Relaxed structures: I4/mmm In(110) on P63/m Nb3Se4(10-10)

3 cells of In(110) on 1 of Nb3Se4(10-10), with [1-11] along [0001]; the film is strained by +4.5% and +0.9% in the plane and −4.3% along its normal. The learned potential PET-MAD placed the film on the substrate, for up to three pairs of terminations. DFT then relaxed up to 6 Å on each side of the interface, with the rest of the substrate held and the rest of the film rigid, and the same atoms of each slab alone.

The interface (15 In, 12 Nb and 16 Se atoms), relaxed in r2SCAN+rVV10:
43
Lattice="3.4696 0 0 0 10.063 0 0 0 40.32" pbc="T T F"
Se 0.869 1.86 6.832
Se 2.605 4.972 7.155
Se 2.605 8.7 7.354
Nb 0.871 6.86 7.909
Nb 2.603 1.245 8.622
Nb 0.866 3.576 8.761
Nb 2.603 7.922 9.878
Se 0.869 9.981 10.204
Se 0.869 6.017 10.291
Se 2.602 2.945 10.578
Nb 2.602 0.666 12.18
Se 2.602 8.146 12.585
Se 0.867 1.917 13.63
Nb 0.867 9.397 14.035
Se 0.867 7.041 15.543
Se 2.602 0 16.012
Se 2.602 3.927 16.066
Nb 0.867 2.046 16.424
Nb 2.602 6.411 17.352
Nb 0.873 8.681 17.585
Nb 2.618 2.987 18.494
Se 0.883 1.114 18.874
Se 0.887 5.039 18.93
Se 2.61 8.058 19.393
Nb 2.637 5.726 20.937
Se 2.665 3.134 21.28
Se 0.908 6.946 22.385
Nb 0.942 4.367 22.743
In 1.495 9.487 24.071
In 2.72 2.24 24.226
In 2.575 5.404 24.987
In 3.434 7.696 26.671
In 0.313 0.568 26.864
In 0.699 3.527 26.87
In 2.158 0.668 29.404
In 2.158 4.022 29.404
In 2.158 7.377 29.404
In 0.425 2.34 31.639
In 0.425 5.694 31.639
In 0.425 9.049 31.639
In 2.16 0.667 33.875
In 2.16 4.021 33.875
In 2.16 7.375 33.875

The slab of P63/m Nb3Se4(10-10) alone (12 Nb and 16 Se atoms), relaxed in r2SCAN+rVV10:
28
Lattice="3.4696 0 0 0 10.063 0 0 0 28.8" pbc="T T F"
Se 0.869 1.86 6.519
Se 2.605 4.972 6.842
Se 2.605 8.7 7.041
Nb 0.871 6.86 7.596
Nb 2.603 1.245 8.31
Nb 0.866 3.576 8.448
Nb 2.603 7.922 9.565
Se 0.869 9.981 9.891
Se 0.869 6.017 9.978
Se 2.602 2.945 10.265
Nb 2.602 0.666 11.867
Se 2.602 8.146 12.272
Se 0.867 1.917 13.317
Nb 0.867 9.397 13.722
Se 0.867 7.041 15.23
Se 2.602 0 15.699
Se 2.602 3.927 15.753
Nb 0.867 2.046 16.111
Nb 2.602 6.411 17.039
Nb 0.867 8.68 17.276
Nb 2.602 2.981 18.182
Se 0.867 1.109 18.56
Se 0.868 5.028 18.609
Se 2.602 8.054 19.084
Nb 2.602 5.726 20.653
Se 2.602 3.087 21.033
Se 0.868 6.956 22.176
Nb 0.867 4.474 22.32

The strained slab of I4/mmm In(110) alone (15 In atoms), relaxed in r2SCAN+rVV10:
15
Lattice="3.4696 0 0 0 10.063 0 0 0 22.4" pbc="T T F"
In 2.453 8.603 6.443
In 2.426 1.893 6.452
In 2.428 5.252 6.454
In 0.711 0.243 8.838
In 0.694 3.601 8.841
In 0.716 6.961 8.84
In 2.453 1.986 11.215
In 2.453 5.341 11.215
In 2.453 8.695 11.215
In 0.719 0.304 13.45
In 0.719 3.658 13.45
In 0.719 7.013 13.45
In 2.454 1.985 15.687
In 2.454 5.339 15.687
In 2.454 8.694 15.687

The interface (15 In, 12 Nb and 16 Se atoms), relaxed in r2SCAN+rVV10:
43
Lattice="3.4696 0 0 0 10.063 0 0 0 40.32" pbc="T T F"
Nb 2.604 5.599 6.729
Se 2.607 3.124 6.881
Se 0.867 7.002 8.009
Nb 0.873 4.362 8.416
Se 0.868 2.028 9.932
Se 2.605 5.046 10.41
Se 2.602 8.973 10.476
Nb 0.867 7.095 10.83
Nb 2.604 1.397 11.741
Nb 0.867 3.652 11.969
Nb 2.602 8.017 12.896
Se 0.867 0 13.308
Se 0.867 6.136 13.255
Se 2.602 3.022 13.777
Nb 2.602 0.666 15.286
Se 2.602 8.146 15.69
Se 0.867 1.917 16.736
Nb 0.867 9.397 17.14
Se 0.871 7.069 18.698
Se 2.604 0.046 19.11
Se 2.606 4.003 19.098
Nb 0.871 2.119 19.479
Nb 2.605 6.409 20.496
Nb 0.876 8.75 20.678
Nb 2.607 3.104 21.529
Se 0.869 1.231 21.956
Se 0.873 5.079 22.124
Se 2.603 8.151 22.466
In 2.568 2.914 24.585
In 1.941 6.152 24.697
In 2.268 9.871 24.897
In 0.428 8.069 26.919
In 0.562 1.587 27.031
In 0.306 4.712 26.964
In 2.082 3.291 29.27
In 2.082 6.645 29.27
In 2.082 10 29.27
In 0.348 1.609 31.505
In 0.348 4.963 31.505
In 0.348 8.317 31.505
In 2.083 3.29 33.741
In 2.083 6.644 33.741
In 2.083 9.998 33.741

The slab of P63/m Nb3Se4(10-10) alone (12 Nb and 16 Se atoms), relaxed in r2SCAN+rVV10:
28
Lattice="3.4696 0 0 0 10.063 0 0 0 28.8" pbc="T T F"
Nb 2.604 5.599 6.523
Se 2.607 3.124 6.675
Se 0.867 7.002 7.803
Nb 0.873 4.362 8.21
Se 0.868 2.028 9.726
Se 2.605 5.046 10.203
Se 2.602 8.973 10.269
Nb 0.867 7.095 10.624
Nb 2.604 1.397 11.534
Nb 0.867 3.652 11.762
Nb 2.602 8.017 12.69
Se 0.867 6.136 13.048
Se 0.867 0 13.102
Se 2.602 3.022 13.571
Nb 2.602 0.666 15.079
Se 2.602 8.146 15.484
Se 0.867 1.917 16.529
Nb 0.867 9.397 16.934
Se 0.867 7.141 18.556
Se 2.602 4.051 18.812
Se 2.602 0.094 18.912
Nb 0.867 2.159 19.255
Nb 2.601 6.425 20.368
Nb 0.867 8.847 20.5
Nb 2.601 3.202 21.235
Se 0.866 1.352 21.782
Se 0.867 5.083 21.977
Se 2.602 8.137 22.286
